Relaxed surfaces of LaRhO3 (Pnma)

Miller indices refer to the conventional cell with roughly a = 5.7 Å, b = 7.9 Å, c = 5.5 Å. A slab's termination, or an adsorbate's site, needn't be the most stable one. Unless it was free, the lattice is the bulk crystal's, which may come from another functional.

A (201) slab (20 La, 60 O and 20 Rh atoms), relaxed in r2SCAN+rVV10:
100
Lattice="7.883 0 0 0 12.4081 0 0 0 28.3355" pbc="T T F"
O 2.272 2.175 7.501
Rh 3.462 1.079 8.269
La 1.972 7.136 8.282
O 3.985 11.715 8.394
O 0.255 5.138 8.521
O 3.573 5.115 8.583
O 1.982 9.474 8.706
La 5.94 3.996 8.764
O 0.294 11.822 9.028
Rh 3.885 9.925 9.146
Rh 0.088 9.855 9.239
O 4.086 7.828 9.315
O 7.699 7.777 9.251
La 1.833 3.579 9.404
O 5.934 10.266 9.537
O 4.39 2.135 9.572
O 7.382 2.388 9.636
La 6.179 0.173 9.927
O 5.88 5.576 10.307
Rh 3.891 6.032 10.379
Rh 7.872 6.044 10.361
O 1.94 6.519 10.514
La 1.97 12.014 10.596
La 5.901 8.478 11.067
O 3.515 9.952 11.108
O 1.952 1.906 11.186
O 0.399 9.908 11.172
O 3.539 4.287 11.401
O 0.329 4.345 11.473
Rh 3.951 2.275 11.574
Rh 7.842 2.35 11.638
O 4.396 0.231 11.736
O 7.515 0.272 11.853
O 5.891 2.737 12.033
La 1.985 8.362 12.01
O 7.494 7.028 12.144
O 4.315 7.017 12.168
La 5.909 4.998 12.68
O 5.922 10.311 12.721
Rh 3.983 10.93 12.835
Rh 7.862 10.921 12.888
O 1.982 11.472 12.971
La 1.971 4.446 13.221
O 3.556 2.387 13.616
O 0.409 2.396 13.682
La 5.91 1.029 13.782
O 1.967 6.743 13.794
O 0.372 9.158 13.904
O 3.565 9.169 13.891
Rh 3.937 7.133 14.175
Rh 7.878 7.123 14.16
O 4.313 5.098 14.431
O 7.506 5.087 14.445
O 5.908 7.513 14.541
La 1.969 0.819 14.553
O 4.351 11.86 14.653
O 7.497 11.869 14.719
La 5.913 9.81 15.114
O 5.923 2.784 15.365
Rh 3.92 3.335 15.448
Rh 0.042 3.326 15.5
O 1.981 3.945 15.614
La 1.967 9.258 15.656
O 0.374 7.239 16.168
O 3.553 7.228 16.192
La 5.927 5.894 16.326
O 1.949 11.519 16.302
O 3.574 1.576 16.482
O 0.454 1.617 16.599
Rh 3.9 11.906 16.698
Rh 0.009 11.981 16.762
O 4.271 9.911 16.862
O 7.48 9.969 16.934
O 5.894 12.35 17.15
O 4.34 4.348 17.163
O 7.456 4.304 17.227
La 1.959 5.778 17.268
La 5.912 2.242 17.74
O 5.881 7.737 17.821
Rh 3.931 8.212 17.974
Rh 7.833 8.224 17.956
O 1.939 8.68 18.028
La 2.237 1.675 18.408
O 3.441 11.868 18.699
O 1.992 3.991 18.798
O 0.448 12.121 18.764
La 5.774 10.677 18.931
O 0.144 6.428 19.021
Rh 4.03 4.401 19.096
O 3.757 6.479 19.084
Rh 7.827 4.331 19.19
O 4.236 2.434 19.307
O 5.924 4.782 19.629
La 1.998 10.26 19.571
O 4.196 9.118 19.814
O 7.514 9.141 19.753
O 0.044 2.541 19.941
Rh 7.404 0.769 20.067
La 5.913 7.12 20.054
O 6.213 12.081 20.834

A (201) slab (20 La, 60 O and 20 Rh atoms), relaxed in r2SCAN+rVV10 with the first 34 atoms held:
100
Lattice="7.883 0 0 0 12.4081 0 0 0 28.196" pbc="T T F"
O 4.329 0.227 12.004
O 7.496 0.227 12.004
O 5.912 2.656 12.118
La 1.971 8.362 12.109
O 4.329 6.965 12.282
O 7.496 6.965 12.282
La 5.912 4.922 12.759
O 5.912 10.36 12.898
Rh 0 10.89 13.03
Rh 3.941 10.89 13.03
O 1.971 11.42 13.162
La 1.971 4.45 13.301
O 0.387 2.407 13.778
O 3.554 2.407 13.778
O 1.971 6.716 13.942
La 5.912 1.01 13.95
O 0.387 9.145 14.056
O 3.554 9.145 14.056
Rh 0 7.128 14.299
Rh 3.941 7.128 14.299
O 4.329 5.111 14.543
O 7.496 5.111 14.543
La 1.971 0.838 14.649
O 5.912 7.54 14.657
O 4.329 11.849 14.821
O 7.496 11.849 14.821
La 5.912 9.806 15.298
O 5.912 2.836 15.437
Rh 0 3.366 15.569
Rh 3.941 3.366 15.569
O 1.971 3.896 15.701
La 1.971 9.334 15.84
O 0.387 7.291 16.317
O 3.554 7.291 16.317
O 5.912 1.258 7.697
Rh 3.982 1.094 8.196
Rh 7.842 1.094 8.196
O 1.971 1.5 8.316
La 1.971 7.024 8.39
O 0.316 5.053 8.651
O 3.625 5.053 8.651
La 5.912 3.879 8.808
O 1.971 9.323 8.852
O 0.223 11.764 9.189
O 3.719 11.764 9.189
Rh 0.041 9.736 9.309
Rh 3.9 9.736 9.309
O 4.146 7.711 9.381
O 7.678 7.711 9.381
La 1.971 3.506 9.571
O 5.912 10.141 9.62
O 4.337 2.28 9.754
O 7.488 2.28 9.754
La 5.912 12.404 10.215
O 5.912 5.477 10.388
Rh 0.008 5.984 10.473
Rh 3.934 5.984 10.473
O 1.971 6.48 10.638
La 1.971 12.026 10.718
La 5.912 8.469 11.31
O 0.398 9.902 11.268
O 3.543 9.902 11.268
O 1.971 1.871 11.419
O 0.37 4.266 11.541
O 3.572 4.266 11.541
Rh 3.951 2.261 11.763
Rh 7.873 2.261 11.763
La 5.912 5.927 16.438
O 1.971 11.564 16.486
O 0.443 1.617 16.592
O 3.499 1.617 16.592
Rh 0.023 11.993 16.864
Rh 3.918 11.993 16.864
O 4.331 9.995 17.075
O 7.494 9.995 17.075
O 4.308 4.411 17.269
O 7.516 4.411 17.269
La 1.971 5.795 17.296
O 5.912 12.405 17.264
O 5.912 7.785 17.922
La 5.912 2.259 17.978
Rh 3.965 8.257 18.117
Rh 7.859 8.257 18.117
O 1.971 8.714 18.177
La 1.971 1.701 18.534
O 1.971 4.104 18.928
O 0.401 12.021 18.878
O 3.541 12.021 18.878
La 5.912 10.718 18.988
Rh 4.001 4.427 19.208
Rh 7.824 4.427 19.208
O 0.148 6.515 19.187
O 3.793 6.515 19.187
O 4.103 2.495 19.443
O 7.721 2.495 19.443
La 1.971 10.45 19.576
O 5.912 4.762 19.679
O 4.332 9.177 19.919
O 7.493 9.177 19.919
La 5.912 7.158 20.169

A (201) slab (28 La, 84 O and 28 Rh atoms), relaxed in r2SCAN+rVV10 with the first 54 atoms held:
140
Lattice="7.883 0 0 0 12.4081 0 0 0 33.4136" pbc="T T F"
O 0.387 2.407 13.646
O 3.554 2.407 13.646
La 5.912 1.01 13.819
O 1.971 6.716 13.81
O 0.387 9.145 13.924
O 3.554 9.145 13.924
Rh 0 7.128 14.168
Rh 3.941 7.128 14.168
O 4.329 5.111 14.412
O 7.496 5.111 14.412
La 1.971 0.838 14.517
O 5.912 7.54 14.526
O 4.329 11.849 14.689
O 7.496 11.849 14.689
La 5.912 9.806 15.166
O 5.912 2.836 15.306
Rh 0 3.366 15.437
Rh 3.941 3.366 15.437
O 1.971 3.896 15.569
La 1.971 9.334 15.708
O 0.387 7.291 16.185
O 3.554 7.291 16.185
O 1.971 11.6 16.349
La 5.912 5.894 16.358
O 0.387 1.621 16.463
O 3.554 1.621 16.463
Rh 0 12.012 16.707
Rh 3.941 12.012 16.707
O 4.329 9.995 16.951
O 7.496 9.995 16.951
O 5.912 0.016 17.065
La 1.971 5.722 17.056
O 4.329 4.325 17.228
O 7.496 4.325 17.228
La 5.912 2.282 17.705
O 5.912 7.72 17.845
Rh 0 8.25 17.976
Rh 3.941 8.25 17.976
O 1.971 8.78 18.108
La 1.971 1.81 18.248
O 0.387 12.175 18.724
O 3.554 12.175 18.724
O 1.971 4.076 18.888
La 5.912 10.778 18.897
O 0.387 6.505 19.002
O 3.554 6.505 19.002
Rh 0 4.488 19.246
Rh 3.941 4.488 19.246
O 4.329 2.471 19.49
O 7.496 2.471 19.49
O 5.912 4.9 19.604
La 1.971 10.606 19.595
O 4.329 9.209 19.767
O 7.496 9.209 19.767
O 2.274 2.148 7.497
Rh 3.459 1.051 8.276
La 1.965 7.122 8.292
O 3.986 11.69 8.41
O 0.246 5.121 8.524
O 3.561 5.098 8.581
O 1.98 9.459 8.717
La 5.931 3.975 8.76
O 0.289 11.803 9.045
Rh 0.082 9.834 9.248
Rh 3.884 9.902 9.165
O 4.086 7.812 9.322
O 7.693 7.76 9.253
La 1.823 3.55 9.392
O 4.38 2.107 9.585
O 7.366 2.363 9.614
O 5.931 10.242 9.559
La 6.171 0.154 9.944
O 5.877 5.559 10.301
Rh 3.888 6.017 10.375
Rh 7.869 6.029 10.36
O 1.937 6.505 10.528
La 1.965 11.991 10.605
La 5.905 8.464 11.097
O 3.518 9.932 11.13
O 1.943 1.885 11.194
O 0.399 9.877 11.178
O 3.537 4.263 11.384
O 0.321 4.318 11.451
Rh 3.945 2.253 11.585
Rh 7.827 2.326 11.621
O 4.392 0.213 11.771
O 7.508 0.25 11.865
O 5.882 2.699 12.04
La 1.986 8.348 12.035
O 4.311 6.995 12.165
O 7.502 7.007 12.155
La 5.906 4.967 12.669
O 5.917 10.286 12.759
Rh 3.976 10.906 12.863
Rh 7.86 10.892 12.891
O 1.976 11.446 12.987
La 1.969 4.436 13.174
La 5.911 7.18 20.24
O 5.918 0.17 20.426
Rh 3.919 0.724 20.522
Rh 0.034 0.71 20.55
O 1.975 1.33 20.655
La 1.964 6.649 20.744
O 0.37 4.621 21.248
O 3.561 4.609 21.259
La 5.928 3.269 21.379
O 1.94 8.917 21.374
O 3.566 11.366 21.549
O 0.45 11.403 21.642
Rh 3.886 9.29 21.793
Rh 0.004 9.363 21.828
O 4.262 7.298 21.963
O 7.479 7.353 22.03
O 4.34 1.739 22.236
O 5.885 9.731 22.22
O 7.46 1.684 22.284
La 1.963 3.152 22.316
La 5.906 12.034 22.809
O 5.878 5.111 22.885
Rh 7.829 5.599 23.038
Rh 3.928 5.587 23.053
O 1.936 6.057 23.113
La 2.23 11.462 23.47
O 3.425 9.253 23.8
O 0.438 9.509 23.828
O 1.99 1.374 23.854
La 5.765 8.066 24.022
O 0.145 3.804 24.092
Rh 7.826 1.714 24.248
Rh 4.024 1.782 24.166
O 3.752 3.856 24.16
O 4.23 12.221 24.369
O 5.922 2.157 24.696
La 1.989 7.641 24.653
O 7.503 6.518 24.833
O 4.188 6.495 24.89
O 0.044 12.334 25.003
La 5.906 4.494 25.121
Rh 7.401 10.565 25.138
O 6.215 9.468 25.917

A (201) slab (28 La, 84 O and 28 Rh atoms), relaxed in r2SCAN+rVV10 with the first 52 atoms held:
140
Lattice="7.883 0 0 0 12.4081 0 0 0 33.2742" pbc="T T F"
O 0.387 2.407 13.778
O 3.554 2.407 13.778
O 1.971 6.716 13.942
La 5.912 1.01 13.95
O 0.387 9.145 14.056
O 3.554 9.145 14.056
Rh 0 7.128 14.299
Rh 3.941 7.128 14.299
O 4.329 5.111 14.543
O 7.496 5.111 14.543
La 1.971 0.838 14.649
O 5.912 7.54 14.657
O 4.329 11.849 14.821
O 7.496 11.849 14.821
La 5.912 9.806 15.298
O 5.912 2.836 15.437
Rh 0 3.366 15.569
Rh 3.941 3.366 15.569
O 1.971 3.896 15.701
La 1.971 9.334 15.84
O 0.387 7.291 16.317
O 3.554 7.291 16.317
La 5.912 5.894 16.49
O 1.971 11.6 16.481
O 0.387 1.621 16.595
O 3.554 1.621 16.595
Rh 0 12.012 16.839
Rh 3.941 12.012 16.839
O 4.329 9.995 17.082
O 7.496 9.995 17.082
O 5.912 0.016 17.197
La 1.971 5.722 17.188
O 4.329 4.325 17.36
O 7.496 4.325 17.36
La 5.912 2.282 17.837
O 5.912 7.72 17.976
Rh 0 8.25 18.108
Rh 3.941 8.25 18.108
O 1.971 8.78 18.24
La 1.971 1.81 18.379
O 0.387 12.175 18.856
O 3.554 12.175 18.856
O 1.971 4.076 19.02
La 5.912 10.778 19.029
O 0.387 6.505 19.134
O 3.554 6.505 19.134
Rh 0 4.488 19.378
Rh 3.941 4.488 19.378
O 4.329 2.471 19.622
O 7.496 2.471 19.622
O 5.912 4.9 19.736
La 1.971 10.606 19.727
O 5.912 1.264 7.679
Rh 4.001 1.111 8.191
Rh 7.824 1.111 8.191
O 1.971 1.477 8.398
La 1.971 7.031 8.389
O 0.32 5.062 8.654
O 3.621 5.062 8.654
La 5.912 3.902 8.817
O 1.971 9.354 8.818
O 0.198 11.765 9.182
O 3.744 11.765 9.182
Rh 0.051 9.744 9.295
Rh 3.891 9.744 9.295
O 4.14 7.713 9.372
O 7.685 7.713 9.372
La 1.971 3.504 9.573
O 5.912 10.135 9.595
O 4.349 2.304 9.761
O 7.475 2.304 9.761
La 5.912 12.402 10.211
O 5.912 5.487 10.411
Rh 0.015 5.989 10.476
Rh 3.927 5.989 10.476
O 1.971 6.499 10.64
La 1.971 12.056 10.681
La 5.912 8.444 11.254
O 0.399 9.909 11.258
O 3.542 9.909 11.258
O 1.971 1.884 11.435
O 0.374 4.282 11.558
O 3.568 4.282 11.558
Rh 3.958 2.284 11.768
Rh 7.866 2.284 11.768
O 4.364 0.255 12.025
O 7.46 0.255 12.025
O 5.912 2.689 12.158
La 1.971 8.361 12.151
O 4.311 6.984 12.273
O 7.514 6.984 12.273
La 5.912 4.949 12.793
O 5.912 10.305 12.854
Rh 3.959 10.897 13.009
Rh 7.866 10.897 13.009
O 1.971 11.45 13.101
La 1.971 4.445 13.318
O 4.332 9.221 19.895
O 7.492 9.221 19.895
La 5.912 7.188 20.363
O 5.912 0.128 20.65
Rh 0.022 0.698 20.683
Rh 3.919 0.698 20.683
O 1.971 1.321 20.763
La 1.971 6.662 20.867
O 0.374 4.639 21.38
O 3.568 4.639 21.38
La 5.912 3.258 21.505
O 1.971 8.897 21.553
O 0.472 11.373 21.699
O 3.47 11.373 21.699
Rh 0.029 9.343 21.945
Rh 3.913 9.343 21.945
O 4.336 7.345 22.147
O 7.488 7.345 22.147
O 4.295 1.757 22.369
O 7.53 1.757 22.369
La 1.971 3.171 22.399
O 5.912 9.751 22.356
O 5.912 5.117 23
La 5.912 12.003 23.103
Rh 3.97 5.604 23.181
Rh 7.854 5.604 23.181
O 1.971 6.052 23.215
La 1.971 11.447 23.653
O 1.971 1.448 23.999
O 0.401 9.366 23.963
O 3.541 9.366 23.963
La 5.912 8.062 24.065
Rh 3.996 1.78 24.307
Rh 7.829 1.78 24.307
O 0.156 3.866 24.261
O 3.786 3.866 24.261
La 1.971 7.778 24.627
O 4.095 12.262 24.56
O 7.73 12.262 24.56
O 5.912 2.114 24.779
O 4.33 6.518 24.988
O 7.494 6.518 24.988
La 5.912 4.506 25.246
